Relaxed point defects in Si3GeBr2H2 (Pm)

Each is one defect in a periodic cell, named by the atoms that it adds and removes. Nearby atoms may have rearranged, and its site needn't be the most stable one. Unless it was free, the lattice is the bulk crystal's, which may come from another functional.

Ge in place of one H atom (Br12Ge7H11Si18, charge -1), loosely relaxed in r2SCAN+rVV10:
48
Lattice="-6.7825 0 6.5998 6.7825 0 6.5999 0 11.75 0" pbc="T T T"
H -0.87 2.274 0.913
Ge 2.456 0.148 2.404
Si -1.103 2.038 2.364
Si -1.133 9.835 2.433
Ge 2.274 7.88 2.548
Si -1.157 5.878 2.6
Ge 2.274 3.858 2.806
Si 0.076 0.064 2.958
Si -0.044 7.877 3.194
Si 3.381 5.915 3.348
Si -0.077 3.92 3.373
Si 3.396 1.917 3.714
Br -3.877 2.22 4.898
Br 0.004 0.041 5.237
Br -0.043 7.871 5.445
Br -3.445 5.892 5.525
Br 3.437 9.796 5.537
Br -3.31 9.899 5.459
Br -0.31 3.824 5.607
Br 3.352 6.011 5.591
Br 3.187 2.076 5.973
Ge -2.385 0.925 7.298
H 1.935 4.528 7.431
H 1.883 11.361 7.486
H -4.428 7.845 7.606
H 5.544 9.697 7.553
H 5.615 5.756 7.712
H 2.059 7.856 7.688
H -1.168 6.126 7.779
H -0.814 9.408 7.839
H -4.502 3.727 7.857
H -1.716 11.318 7.906
Ge 2.135 4.071 8.891
Ge 2.13 11.721 8.968
Ge 2.199 7.877 9.231
Si -1.263 1.915 9.349
Si 3.318 2.032 9.284
Si -1.148 5.941 9.262
Si -1.106 9.81 9.252
Si -0.098 3.907 9.825
Si 3.411 9.871 9.812
Si 3.365 5.896 9.882
Si -3.38 9.874 9.875
Si -0.051 0.036 10.028
Si -0.055 7.869 10.117
Br -0.102 4.048 12.083
Br 0.157 11.598 12.28
Br 0.054 7.771 12.354

Ge in place of one H atom (Br12Ge7H11Si18, charge -2, atomic moments summing to 0.4 μB), loosely relaxed in r2SCAN+rVV10:
48
Lattice="-6.7825 0 6.5998 6.7825 0 6.5999 0 11.75 0" pbc="T T T"
H -0.872 2.192 0.911
Si -1.123 1.999 2.366
Si -1.153 9.849 2.456
Si -1.186 5.89 2.593
Ge 2.267 7.932 2.567
Ge 2.259 3.864 2.771
Si 0.081 0.049 2.966
Si -0.057 7.883 3.197
Si -0.099 3.924 3.302
Si 3.351 5.926 3.31
Si 3.387 1.899 3.672
Br -3.809 2.217 4.902
Br 0.075 0.027 5.251
Br -3.311 9.923 5.444
Br -3.438 5.902 5.541
Br -0.056 7.87 5.457
Br 3.441 9.779 5.527
Br -0.268 3.852 5.552
Br 3.344 5.978 5.568
Br 3.196 2.039 5.973
Ge -2.245 0.935 7.305
H 1.877 4.556 7.466
H 1.86 11.375 7.494
H -4.465 7.877 7.622
H 5.568 9.707 7.574
H 5.548 5.82 7.704
H 2.012 7.824 7.713
H -4.474 3.745 7.82
H -1.113 6.084 7.804
H -0.772 9.329 7.847
H -1.64 11.296 7.939
Ge -4.296 0.161 8.875
Ge 2.098 4.1 8.925
Ge 2.113 11.734 8.976
Si -1.109 9.804 9.232
Si 3.299 2.049 9.252
Si -1.154 5.919 9.29
Ge 2.161 7.871 9.255
Si -1.261 1.908 9.37
Si -3.371 9.939 9.848
Si 3.389 9.87 9.787
Si -0.101 3.9 9.89
Si 3.335 5.905 9.892
Si -0.069 0.026 10.024
Si -0.086 7.858 10.131
Br -0.075 4.061 12.155
Br 0.172 11.602 12.287
Br 0.046 7.775 12.373

Ge in place of one Br atom (Br11Ge7H12Si18, charge +1), loosely relaxed in r2SCAN+rVV10:
48
Lattice="-6.7825 0 6.5998 6.7825 0 6.5999 0 11.75 0" pbc="T T T"
H -1.17 2.027 1.216
H -1.059 5.884 1.173
H -1.151 9.753 1.196
Ge 2.182 11.738 2.373
Ge 2.223 3.982 2.557
Ge 2.241 7.8 2.632
Si -1.156 1.978 2.713
Si -1.119 5.886 2.667
Si -1.159 9.797 2.692
Si -0.02 0.008 3.327
Si -3.376 5.883 3.315
Si -3.399 1.961 3.426
Si -0.023 3.931 3.393
Si 3.435 5.871 3.383
Si -0.03 7.843 3.4
Si -3.409 9.802 3.397
Br 3.675 1.814 5.232
Br 3.766 10.018 5.351
Ge 5.74 0.158 5.633
Br 0.147 3.935 5.62
Br 3.52 5.842 5.617
Br -3.434 5.859 5.552
Br 0.09 7.829 5.63
Br -3.366 9.781 5.634
Br 0.21 11.736 5.55
Br -3.341 1.945 5.663
H -0.986 1.972 7.396
H -4.748 11.658 7.438
H -1.014 9.748 7.492
H 2.416 3.812 7.63
H -4.613 4.129 7.618
H 2.365 7.906 7.624
H -1.154 5.844 7.745
H -4.553 7.738 7.684
H 2.18 0.037 7.783
Si -1.087 1.945 8.879
Si -1.094 9.789 8.978
Ge 2.301 3.905 9.17
Si -1.124 5.864 9.24
Ge 2.287 7.847 9.166
Ge 2.183 0.017 9.338
Si -3.352 1.956 9.51
Si -3.339 9.818 9.649
Si -0.014 3.85 9.789
Si -0.012 7.861 9.837
Si -0.188 0.018 9.881
Br 0.027 3.468 12.027
Br 0.038 8.037 12.08

Ge in place of one Br atom (Br11Ge7H12Si18, charge -1), loosely relaxed in r2SCAN+rVV10:
48
Lattice="-6.7825 0 6.5998 6.7825 0 6.5999 0 11.75 0" pbc="T T T"
H -1.187 5.797 1.226
H -1.062 9.923 1.161
H -1.013 2.005 1.27
Ge 2.24 0.087 2.628
Ge 2.203 7.855 2.564
Ge 2.226 3.898 2.65
Si -1.222 5.86 2.719
Si -1.143 9.842 2.652
Si -1.171 2.005 2.758
Si 3.365 5.899 3.295
Si -0.081 7.843 3.327
Si 3.365 9.824 3.276
Si -0.036 0.044 3.416
Si 3.428 1.995 3.468
Si -0.039 3.951 3.451
Br 3.323 6.033 5.535
Br -3.379 9.836 5.525
Br 3.421 9.848 5.524
Br -3.469 1.993 5.556
Br -0.029 7.888 5.574
Br 0.1 0.051 5.663
Br 0.066 3.961 5.69
Br -3.467 5.852 5.651
Ge 4.009 1.872 5.861
H 3.179 3.185 6.206
H 2.459 0.082 7.551
H -1.282 1.928 7.555
H -4.598 7.899 7.619
H -1.254 9.616 7.642
H -4.61 0.12 7.68
H -4.645 3.901 7.704
H -1.195 5.881 7.712
H 2.248 7.768 7.673
Ge 2.184 3.946 8.863
Si -1.234 1.957 9.045
Ge 2.277 0.058 9.091
Si -1.182 9.749 9.127
Si -1.165 5.839 9.205
Ge 2.25 7.805 9.221
Si -0.055 11.748 9.683
Si -0.032 3.845 9.809
Si 3.306 2.079 9.892
Si -0.059 7.81 9.892
Si 3.37 9.822 9.875
Si 3.288 5.779 9.983
Br 0.091 11.621 11.932
Br -0.599 3.562 12.112
Br -0.059 7.765 12.143

Ge in place of one Br atom (Br11Ge7H12Si18, charge -3), loosely relaxed in r2SCAN+rVV10:
48
Lattice="-6.7825 0 6.5998 6.7825 0 6.5999 0 11.75 0" pbc="T T T"
H -0.746 1.83 1.138
H -1.202 9.845 1.196
Si -1.179 1.956 2.557
Ge 2.194 7.878 2.565
Ge 2.285 3.824 2.665
Si -1.241 5.874 2.651
Si -1.226 9.848 2.69
Ge 2.27 0.185 2.789
Si -0.059 3.917 3.282
Si -0.114 7.855 3.319
Si 3.366 9.852 3.298
Si -0.072 0.043 3.408
Si 3.44 2.045 3.828
Br -3.435 1.969 5.272
Br -0.054 3.934 5.539
Br 3.306 5.888 5.499
Br 3.3 9.694 5.547
Br -3.413 5.842 5.627
Br -0.047 7.807 5.577
Br -3.45 9.789 5.641
Br -0.171 11.647 5.652
H 3.957 0.637 6.268
H 1.891 1.718 6.269
Ge 3.417 2.132 6.281
H -4.636 7.882 7.62
H -4.451 3.642 7.725
H 2.23 7.85 7.735
H -4.527 0.325 7.837
H -1.086 5.886 7.765
H 5.544 5.909 7.757
H -1.163 9.812 7.771
H -1.33 2.031 7.887
Ge 2.167 3.994 8.673
Ge 2.186 11.705 8.671
Si -1.124 5.868 9.26
Ge 2.273 7.86 9.288
Si -1.139 9.879 9.264
Si -1.203 2.021 9.383
Si 3.262 1.986 9.538
Si -3.414 5.894 9.84
Si 0.079 0.075 9.897
Si 3.265 5.754 9.932
Si -0.061 7.875 9.922
Si 3.275 9.958 9.946
Si 0.083 3.941 9.959
Br -0.082 7.842 12.187
Br 0.021 11.73 12.184
Br -0.056 3.949 12.255

Ge in place of one Br atom (Br11Ge7H12Si18, charge -2, atomic moments summing to 0.5 μB), loosely relaxed in r2SCAN+rVV10:
48
Lattice="-6.7825 0 6.5998 6.7825 0 6.5999 0 11.75 0" pbc="T T T"
H -1.02 5.819 1.096
H -0.923 2.002 1.213
Si -1.158 5.851 2.585
Ge 2.234 7.874 2.585
Si -1.176 1.957 2.682
Ge 2.272 3.845 2.701
Si -1.214 9.813 2.651
Ge 2.284 0.141 2.776
Si -0.079 7.84 3.295
Si 3.4 9.844 3.341
Si -0.057 0.002 3.371
Si -0.05 3.914 3.373
Si 3.436 2.033 3.776
Br -3.441 5.787 5.411
Br -3.43 1.972 5.485
Br 3.395 5.975 5.519
Br -0.042 7.809 5.546
Br -0.058 4.015 5.625
Br -3.458 9.727 5.625
Br 3.319 9.865 5.592
Br -0.195 11.61 5.614
Ge 3.102 2.31 6.206
H 1.713 1.632 6.313
H 4.046 1.228 6.82
H -4.551 7.903 7.638
H 2.183 7.925 7.636
H -1.194 5.994 7.67
H -4.471 0.3 7.831
H -4.489 3.712 7.756
H -1.166 9.829 7.785
H 5.565 9.8 7.756
H -1.46 1.795 7.855
Ge 2.306 3.793 8.661
Ge 2.204 11.701 8.803
Si -1.122 5.862 9.157
Ge 2.273 7.834 9.181
Si -1.211 1.927 9.327
Si -1.118 9.841 9.279
Si 0.072 3.878 9.708
Si 3.324 5.737 9.728
Si 3.29 1.886 9.798
Si -3.381 5.888 9.866
Si -0.033 7.83 9.894
Si 3.296 9.883 9.948
Si 0.074 0.026 9.966
Br -0.041 3.907 12.008
Br -0.076 0.006 12.25
Br -0.045 7.809 12.152

Si in place of one H atom (Br12Ge6H11Si19, charge -1), loosely relaxed in r2SCAN+rVV10:
48
Lattice="-6.7825 0 6.5998 6.7825 0 6.5999 0 11.75 0" pbc="T T T"
H -0.993 5.608 1.276
H -1.071 9.991 1.273
H -1.17 1.926 1.954
Ge 2.117 11.704 2.103
Ge 2.23 7.824 2.6
Ge 2.157 3.895 2.715
Si -1.141 5.79 2.752
Si -1.12 9.847 2.761
Si -0.062 7.815 3.332
Si -3.413 9.809 3.325
Si 3.366 5.864 3.383
Si -1.174 1.872 3.49
Si -3.529 2.01 3.611
Si 0.18 11.672 3.566
Si -0.039 3.929 3.736
Br 3.439 1.927 5.358
Br -3.486 5.906 5.519
Br 3.487 9.748 5.455
Br 3.454 5.944 5.623
Br -0.045 7.878 5.582
Br -3.556 9.728 5.56
Br -4.005 2.272 5.835
Br 0.184 4.294 5.95
Br 0.47 11.468 5.901
Si -1.492 1.366 6.346
H -2.264 0.134 6.752
H 2.625 3.72 7.624
H -1.475 6.174 7.619
H 2.245 7.863 7.586
H -1.235 9.619 7.588
H 2.619 0.282 7.744
H -4.616 7.679 7.659
H -4.952 4.149 7.817
Si -1.257 1.909 8.716
Ge 2.251 3.886 9.113
Si -1.238 5.926 9.07
Ge 2.216 7.86 9.131
Si -1.232 9.774 9.071
Ge 2.251 0.061 9.232
Si -0.141 3.872 9.476
Si -0.128 0.039 9.639
Si -3.45 1.822 9.678
Si -0.093 7.849 9.849
Si -3.481 9.893 9.791
Si 3.345 5.879 9.872
Br -0.253 3.918 11.74
Br -0.109 0.027 11.903
Br -0.045 7.815 12.092

Si in place of one Br atom (Br11Ge6H12Si19, charge +1), loosely relaxed in r2SCAN+rVV10:
48
Lattice="-6.7825 0 6.5998 6.7825 0 6.5999 0 11.75 0" pbc="T T T"
H -1.047 1.919 1.107
H -1.07 5.894 1.134
H -1.008 9.783 1.122
Si -1.113 1.941 2.599
Si -1.094 5.854 2.627
Ge 2.267 7.823 2.621
Si -1.08 9.777 2.62
Ge 2.275 0.034 2.664
Ge 2.304 3.873 2.661
Si -0.006 3.885 3.349
Si -3.354 5.871 3.281
Si 3.419 5.865 3.346
Si -0.027 0.001 3.357
Si -0.015 7.813 3.361
Si 3.468 1.941 3.466
Br -3.759 10.014 5.283
Br -3.659 1.869 5.393
Br -3.451 6.035 5.51
Br 3.603 9.942 5.495
Br -0.135 0.007 5.587
Br -0.1 3.885 5.583
Br 3.471 5.952 5.581
Br -0.035 7.874 5.597
Br 3.445 2.028 5.699
H 2.136 0.075 7.339
H 2.329 7.696 7.428
H -1.263 9.884 7.479
H 2.108 4.044 7.613
H -4.526 0.166 7.718
H -4.448 3.848 7.715
H -1.147 5.704 7.716
H -4.544 7.823 7.67
H -1.016 1.84 7.957
Ge 2.234 0.022 8.87
Ge 2.299 7.767 8.968
Si -1.153 9.798 8.961
Ge 2.243 3.936 9.148
Si -1.138 5.769 9.21
Si -1.042 1.841 9.455
Si -0.024 7.825 9.582
Si 3.377 9.809 9.564
Si 3.378 1.936 9.753
Si -3.337 9.799 9.851
Si 0.095 11.541 9.95
Si 0.018 3.876 10.043
Br 0.004 8.241 11.9
Si 0.599 10.724 12.206
Br 0.042 4.083 12.271

Si in place of one Br atom (Br11Ge6H12Si19, charge -1), loosely relaxed in r2SCAN+rVV10:
48
Lattice="-6.7825 0 6.5998 6.7825 0 6.5999 0 11.75 0" pbc="T T T"
H -1.172 5.818 1.204
H -1.089 9.882 1.188
H -1.056 1.921 1.262
Ge 2.194 7.868 2.545
Ge 2.236 3.883 2.597
Ge 2.254 0.081 2.671
Si -1.209 5.846 2.7
Si -1.144 9.82 2.681
Si -1.168 1.967 2.752
Si -0.078 7.824 3.344
Si -3.412 9.799 3.32
Si 3.368 9.814 3.311
Si -0.03 0.021 3.439
Si -0.027 3.922 3.403
Si 3.447 2.007 3.468
Br 3.326 6.131 5.458
Br -3.483 1.971 5.573
Br 0.096 3.924 5.645
Br -3.448 5.829 5.629
Br -0.047 7.853 5.589
Br -3.413 9.82 5.567
Br 3.4 9.861 5.556
Br 0.071 0.014 5.685
Si 3.943 2.125 5.807
H 3.178 3.424 5.915
H 2.393 0.022 7.601
H -1.261 1.902 7.561
H -4.665 7.988 7.606
H -4.589 0.127 7.724
H -4.629 3.874 7.65
H -1.145 5.868 7.668
H 2.285 7.795 7.669
H -1.256 9.645 7.671
Ge 2.193 3.911 8.877
Si -1.216 1.937 9.05
Ge 2.27 0.025 9.143
Si -1.154 5.831 9.161
Ge 2.26 7.794 9.217
Si -1.18 9.744 9.159
Si -0.056 11.736 9.744
Si -0.031 3.839 9.789
Si -3.417 5.901 9.82
Si 3.315 2.045 9.908
Si -0.052 7.794 9.879
Si 3.301 5.762 9.96
Br -0.006 11.658 11.999
Br -0.679 3.551 12.104
Br -0.044 7.732 12.13

Si in place of one Br atom (Br11Ge6H12Si19, charge -3), loosely relaxed in r2SCAN+rVV10:
48
Lattice="-6.7825 0 6.5998 6.7825 0 6.5999 0 11.75 0" pbc="T T T"
H -1.212 5.937 1.231
H -1.162 9.778 1.256
Si -1.188 1.932 2.369
Ge 2.212 3.86 2.615
Ge 2.233 0.046 2.716
Si -1.184 5.837 2.724
Ge 2.233 7.833 2.66
Si -1.168 9.837 2.752
Si -3.375 1.961 3.311
Si -0.115 3.796 3.319
Si -0.098 0.119 3.383
Si -3.455 5.759 3.407
Si -0.075 7.829 3.408
Si 3.404 9.803 3.381
Si -3.455 9.928 3.387
Si 3.46 1.986 3.456
Br -3.375 1.954 5.633
Br -0.045 4.003 5.603
Br 3.347 5.733 5.558
Br 3.362 9.604 5.629
Br -3.393 5.896 5.697
Br -0.01 7.823 5.665
Br -3.407 9.791 5.679
Br 0.049 11.687 5.669
Si 3.366 1.896 5.798
H 3.786 0.531 6.184
H 1.964 2.123 6.214
H 4.257 2.889 6.442
H -4.536 3.81 7.671
H -4.601 7.844 7.714
H -4.478 -0.001 7.769
H -1.107 1.977 7.786
H -1.103 5.891 7.78
H 2.276 7.814 7.776
H -1.173 9.796 7.818
Ge 2.29 0.048 8.885
Ge 2.32 3.895 8.87
Si -1.085 1.969 9.279
Si -1.094 5.835 9.273
Ge 2.307 7.838 9.328
Si -1.108 9.846 9.309
Si 0.138 3.906 9.925
Si -3.38 5.832 9.898
Si 0.119 0.034 9.95
Si -0.027 7.84 9.954
Br -0.085 0.061 12.238
Br 0.018 3.929 12.211
Br -0.055 7.824 12.219

Si in place of one Br atom (Br11Ge6H12Si19, charge -2, atomic moments summing to 0.4 μB), loosely relaxed in r2SCAN+rVV10:
48
Lattice="-6.7825 0 6.5998 6.7825 0 6.5999 0 11.75 0" pbc="T T T"
H -1.217 5.95 1.19
H -1.177 9.762 1.216
Ge 2.263 3.852 2.615
Ge 2.22 7.823 2.631
Ge 2.278 0.042 2.678
Si -1.236 1.944 2.661
Si -1.212 5.873 2.683
Si -1.201 9.798 2.711
Si -0.047 0.019 3.333
Si -0.064 3.898 3.288
Si -3.469 5.76 3.397
Si -0.078 7.828 3.394
Si 3.402 9.78 3.356
Si -3.47 9.917 3.386
Si 3.456 1.97 3.513
Br -3.359 1.954 5.529
Br -0.034 3.979 5.552
Br 3.339 5.731 5.56
Br -0.018 7.825 5.643
Br 3.352 9.608 5.6
Br 0.091 11.722 5.599
Br -3.38 5.878 5.674
Br -3.383 9.818 5.664
Si 3.389 1.892 5.861
H 3.784 0.525 6.273
H 2.01 2.176 6.314
H 4.332 2.868 6.467
H -4.424 0.052 7.733
H -4.478 3.762 7.673
H -4.606 7.814 7.686
H -1.136 1.979 7.83
H -1.089 5.868 7.793
H 2.255 7.827 7.768
H -1.128 9.821 7.816
Ge 2.243 3.947 8.823
Ge 2.215 11.737 8.847
Si -1.098 1.968 9.325
Si -1.1 5.841 9.287
Ge 2.292 7.836 9.319
Si -1.111 9.836 9.31
Si 3.237 1.962 9.83
Si -3.38 5.844 9.907
Si 0.087 0.022 9.984
Si 0.11 3.915 9.96
Si -0.03 7.84 9.971
Br 0.056 3.955 12.244
Br -0.049 7.838 12.23
Br -0.063 0.053 12.275

H in place of one Ge atom (Br12Ge5H13Si18, charge +1), loosely relaxed in r2SCAN+rVV10:
48
Lattice="-6.7825 0 6.5998 6.7825 0 6.5999 0 11.75 0" pbc="T T T"
H 1.241 0.11 2.278
Ge 2.158 3.985 2.405
Si -1.243 1.994 2.503
Si -1.154 9.734 2.476
Si -1.138 5.894 2.575
Ge 2.246 7.911 2.569
Si -0.079 0.018 2.972
H 2.903 11.105 3.046
Si -0.081 3.905 3.246
Si -3.374 5.873 3.311
Si -0.026 7.844 3.312
Si -3.403 1.943 3.383
Si 3.501 9.777 3.415
Br 0.292 11.708 5.174
Br 3.438 1.92 5.313
Br 0.044 3.868 5.471
Br 3.38 5.795 5.477
Br -3.358 5.851 5.542
Br 0.001 7.827 5.541
Br -3.324 9.795 5.503
Br -3.324 1.894 5.614
Br 3.512 9.698 5.633
H -4.54 3.974 7.468
H 2.249 0.081 7.629
H -0.955 1.936 7.592
H 5.382 2.119 7.622
H 2.276 7.763 7.597
H -4.492 7.948 7.626
H 5.58 9.548 7.597
H 2.277 3.823 7.653
H -1.109 5.841 7.662
H 5.621 5.904 7.681
H -1.127 9.787 7.717
Si -0.992 1.892 9.081
Ge 2.271 7.807 9.141
Ge 2.27 3.897 9.2
Si -1.136 5.866 9.155
Si -1.092 9.751 9.21
Ge 2.283 11.744 9.174
Si -3.157 2.302 9.787
Si -0.019 3.933 9.896
Si -3.381 5.912 9.852
Si 0.011 7.794 9.896
Si 3.418 9.77 9.866
Si 0.026 11.686 9.937
Br -0.042 3.867 12.119
Br 0.042 7.755 12.126
Br 0.019 0.004 12.166

H in place of one Ge atom (Br12Ge5H13Si18, charge -1), loosely relaxed in r2SCAN+rVV10:
48
Lattice="-6.7825 0 6.5998 6.7825 0 6.5999 0 11.75 0" pbc="T T T"
H -1.166 1.808 1.146
H -1.061 5.852 1.065
H -1.119 9.779 1.136
Ge 2.285 4.011 2.404
Si -1.125 1.897 2.64
Si -1.053 5.848 2.558
Ge 2.393 7.978 2.611
Si -1.132 9.721 2.63
H 1.342 11.543 3.049
Si 0.03 3.868 3.237
Si -3.304 5.851 3.24
Si -3.367 1.92 3.347
Si 0.074 7.8 3.288
Si -3.373 9.726 3.286
Si 3.336 10.098 3.323
Si -0.101 11.677 3.418
Br 3.185 1.615 4.987
Br 0.047 3.874 5.484
Br 3.42 5.712 5.515
Br -3.353 5.825 5.481
Br -0.016 7.756 5.537
Br -3.436 9.745 5.528
Br -3.388 1.94 5.591
Br 3.437 9.637 5.605
Br -0.123 11.657 5.651
H -4.652 4.235 7.483
H 2.364 0.034 7.618
H -0.78 1.964 7.566
H 2.321 3.776 7.619
H 2.282 7.808 7.594
H -1.11 5.843 7.684
H -4.48 7.826 7.668
H -1.174 9.693 7.733
H -3.977 0.925 8.609
Si -1.006 1.918 9.039
Ge 2.266 7.782 9.139
Ge 2.3 3.881 9.166
Si -1.115 5.845 9.18
Si -1.213 9.703 9.229
Ge 2.283 11.71 9.162
Si -3.313 1.988 9.397
Si -0.028 11.657 9.828
Si -0.002 3.882 9.858
Si -3.366 5.919 9.874
Si -0.011 7.799 9.888
Br -0.024 0.003 12.077
Br -0.046 3.837 12.102
Br 0.035 7.733 12.135

H in place of one Ge atom (Br12Ge5H13Si18, charge -3), loosely relaxed in r2SCAN+rVV10:
48
Lattice="-6.7825 0 6.5998 6.7825 0 6.5999 0 11.75 0" pbc="T T T"
H -1.112 5.891 1.141
H -0.997 1.885 1.177
H -0.934 9.905 1.156
Si -1.087 5.896 2.637
Si -1.02 1.861 2.674
Ge 2.358 3.723 2.659
Ge 2.364 8.049 2.693
Si -0.991 9.941 2.651
Si -3.317 1.951 3.233
Si 3.137 1.421 3.321
Si 0.024 3.898 3.294
Si 0.024 7.898 3.292
Si 0.405 0.038 3.371
Si 3.199 10.288 3.436
Br -3.361 9.767 5.437
Br -3.377 1.964 5.495
Br -3.422 5.863 5.527
Br 3.395 5.866 5.489
Br 3.369 1.852 5.604
Br -0.029 3.935 5.569
Br -0.025 7.837 5.566
Br 3.436 9.814 5.708
Br -0.008 11.749 5.655
H -4.409 11.659 7.356
H 2.237 0.044 7.595
H 2.275 3.924 7.61
H 2.245 7.787 7.597
H -4.554 3.758 7.702
H -1.126 5.9 7.693
H -4.511 8.07 7.733
H -1.279 1.911 7.765
H -1.314 9.838 7.79
H -4.582 11.461 8.071
Ge 2.244 0.016 9.136
Ge 2.249 7.859 9.142
Ge 2.245 3.904 9.158
Si -1.168 5.884 9.188
Si -1.331 1.919 9.263
Si -1.304 9.84 9.289
Si -0.093 3.867 9.833
Si -3.45 5.881 9.804
Si 3.481 9.824 9.776
Si -0.057 0.018 9.852
Si 3.415 5.886 9.867
Si -0.078 7.886 9.853
Br 0.039 0.012 12.117
Br -0.016 3.903 12.098
Br 0.012 7.84 12.116

H in place of one Ge atom (Br12Ge5H13Si18, charge -2, atomic moments summing to 0.5 μB), loosely relaxed in r2SCAN+rVV10:
48
Lattice="-6.7825 0 6.5998 6.7825 0 6.5999 0 11.75 0" pbc="T T T"
H -1.098 5.898 1.144
H -1.04 1.912 1.179
H -0.933 9.902 1.166
Ge 2.304 3.688 2.649
Si -1.082 5.906 2.639
Si -1.066 1.896 2.676
Ge 2.329 8.07 2.667
Si -0.997 9.95 2.661
Si 3.213 1.371 3.329
Si -3.337 1.964 3.267
Si -0.003 3.901 3.322
Si -3.371 5.88 3.28
Si 0.01 7.916 3.321
Si 0.319 0.086 3.409
Si 3.356 10.276 3.39
Br -3.404 1.978 5.519
Br -3.423 5.871 5.534
Br 3.391 5.866 5.501
Br -3.37 9.762 5.453
Br 3.345 1.811 5.572
Br -0.025 3.937 5.586
Br -0.01 7.844 5.583
Br 3.437 9.862 5.641
Br -0.079 0.018 5.684
H -4.451 11.675 7.309
H 2.258 0.052 7.597
H 2.258 3.911 7.619
H 2.247 7.79 7.599
H -1.265 1.886 7.744
H -4.578 3.729 7.693
H -1.135 5.895 7.691
H -4.525 8.078 7.711
H -1.233 9.832 7.748
H -4.628 11.483 8.023
Ge 2.28 0.019 9.137
Ge 2.27 7.858 9.145
Si -1.281 1.879 9.24
Ge 2.232 3.901 9.167
Si -1.166 5.875 9.185
Si -1.195 9.831 9.244
Si -3.436 5.872 9.832
Si 3.486 9.824 9.801
Si 0.004 0.007 9.857
Si -0.109 3.862 9.854
Si -0.053 7.857 9.871
Br 0.031 0.009 12.113
Br -0.049 3.899 12.111
Br -0.007 7.844 12.125

H in place of one Si atom (Br12Ge6H13Si17, charge +1), loosely relaxed in r2SCAN+rVV10:
48
Lattice="-6.7825 0 6.5998 6.7825 0 6.5999 0 11.75 0" pbc="T T T"
H -1.087 5.88 1.124
H -1.167 9.906 1.148
H -1.076 1.974 1.177
Ge 2.276 0.026 2.643
Si -1.091 5.899 2.617
Ge 2.242 7.832 2.577
Si -1.144 9.857 2.643
Si -1.064 1.999 2.67
Ge 2.345 3.901 2.687
Si -3.333 5.963 3.323
Si -0.023 7.868 3.307
Si -3.418 9.836 3.338
Si -0.004 0.028 3.393
Si -3.298 2.113 3.398
Si 0.041 3.954 3.376
Si 3.424 5.905 3.372
Si 3.446 1.925 3.508
Br 0.065 7.873 5.535
Br 3.601 9.896 5.473
Br -3.335 2.057 5.625
Br 0.033 3.958 5.612
Br 3.456 5.938 5.606
Br -3.356 6.009 5.556
Br -3.513 9.949 5.56
Br -0.004 11.748 5.619
Br 3.478 1.951 5.744
H -1.744 8.765 7.49
H -4.505 7.795 7.631
H 2.382 7.941 7.582
H -4.527 0.227 7.708
H -4.387 3.81 7.743
H 2.237 3.953 7.69
H -1.118 5.767 7.746
H 1.633 0.226 7.903
H -0.813 1.557 8.077
H -0.585 10.706 8.347
Si -1.319 9.468 8.733
Ge 2.277 7.884 9.121
Ge 2.28 4.012 9.232
Si -1.127 5.875 9.236
Ge 2.339 0.152 9.273
Si -1.048 2.002 9.479
Si -0.007 7.853 9.814
Si -3.358 9.789 9.842
Si 0.032 4.009 10.047
Br 0.202 0.404 10.741
Br 0.021 8.055 12.04
Br 0.067 4.014 12.275

H in place of one Si atom (Br12Ge6H13Si17, charge -1), loosely relaxed in r2SCAN+rVV10:
48
Lattice="-6.7825 0 6.5998 6.7825 0 6.5999 0 11.75 0" pbc="T T T"
H -1.093 5.907 1.149
H -1.069 9.782 1.129
Ge 2.138 11.52 2.306
Si -1.1 2.023 2.626
Si -1.081 5.866 2.641
Si -1.125 9.792 2.621
Ge 2.324 7.814 2.7
Si -0.031 0.023 3.29
Si 0.152 3.943 3.264
Si 3.319 5.747 3.342
Si -3.334 5.891 3.309
Si 0.012 7.843 3.339
Si -3.329 1.991 3.371
Si 3.413 9.822 3.392
Br 3.982 1.964 4.606
Br 0.118 0.038 5.537
Br 0.16 3.85 5.539
Br -3.31 5.898 5.547
Br -3.305 9.778 5.503
Br -3.327 1.973 5.607
Br 3.453 5.761 5.612
Br 0.024 7.844 5.591
Br 3.449 9.936 5.634
H 2.204 7.799 7.643
H -4.934 10.825 7.557
H 2.264 0.108 7.655
H 5.594 1.96 7.734
H 2.249 3.885 7.679
H -1.09 5.84 7.8
H -4.418 7.879 7.751
H -1.127 9.841 7.785
H -5.102 5.156 7.851
H -1.841 2 8.274
H -3.993 1.137 8.617
Ge -4.493 3.938 8.702
Ge 2.292 0.051 9.201
Ge 2.271 3.925 9.224
Ge 2.239 7.822 9.188
Si -1.189 5.883 9.292
Si -1.129 9.819 9.279
Si -1.2 1.996 9.618
Si 3.403 9.791 9.861
Si 0.022 0.006 9.982
Si 0.007 3.983 10.019
Si -0.041 7.833 9.962
Br 0.151 4.001 12.25
Br 0.021 7.856 12.205
Br 0.141 11.702 12.218

H in place of one Si atom (Br12Ge6H13Si17, charge -3), loosely relaxed in r2SCAN+rVV10:
48
Lattice="-6.7825 0 6.5998 6.7825 0 6.5999 0 11.75 0" pbc="T T T"
Ge 2.396 0.178 2.596
Si -1.182 1.964 2.56
Ge 2.389 3.745 2.609
Si -1.17 5.854 2.586
Ge 2.261 7.838 2.603
Si -1.169 9.815 2.573
Si 0.031 0.022 3.167
Si 0.028 3.901 3.196
Si 3.383 5.832 3.293
Si -0.059 7.837 3.268
Br 0.028 11.736 5.433
Br -3.339 1.962 5.544
Br 3.578 1.966 5.505
Br 0.019 3.92 5.462
Br -3.383 5.874 5.499
Br -0.063 7.823 5.529
Br -3.38 9.796 5.507
Br 3.34 5.879 5.569
Br 3.338 9.789 5.56
H -0.991 1.954 7.432
H -4.376 0 7.649
H 2.191 7.854 7.625
H 2.055 0.077 7.72
H 5.561 1.985 7.671
H 2.074 3.84 7.7
H -4.409 3.919 7.661
H 5.623 5.903 7.694
H -4.544 7.833 7.653
H 5.602 9.739 7.683
H -1.12 5.744 7.826
H -1.109 9.955 7.825
H -0.587 1.781 8.058
Ge 2.2 7.843 9.174
Ge 2.036 0.047 9.276
Ge 2.039 3.878 9.255
Si -1.11 5.762 9.328
Si -1.107 9.921 9.326
Si -2.726 1.964 9.822
Si 3.329 5.832 9.834
Si 3.335 9.85 9.844
Si 3.347 1.966 9.879
Si -0.103 7.843 9.881
Si -3.397 9.846 9.884
Si -0.315 3.57 10.031
Si -0.32 0.361 10.056
Br -0.017 7.837 12.152
Br 0.026 3.953 12.3
Br 0.023 11.734 12.326
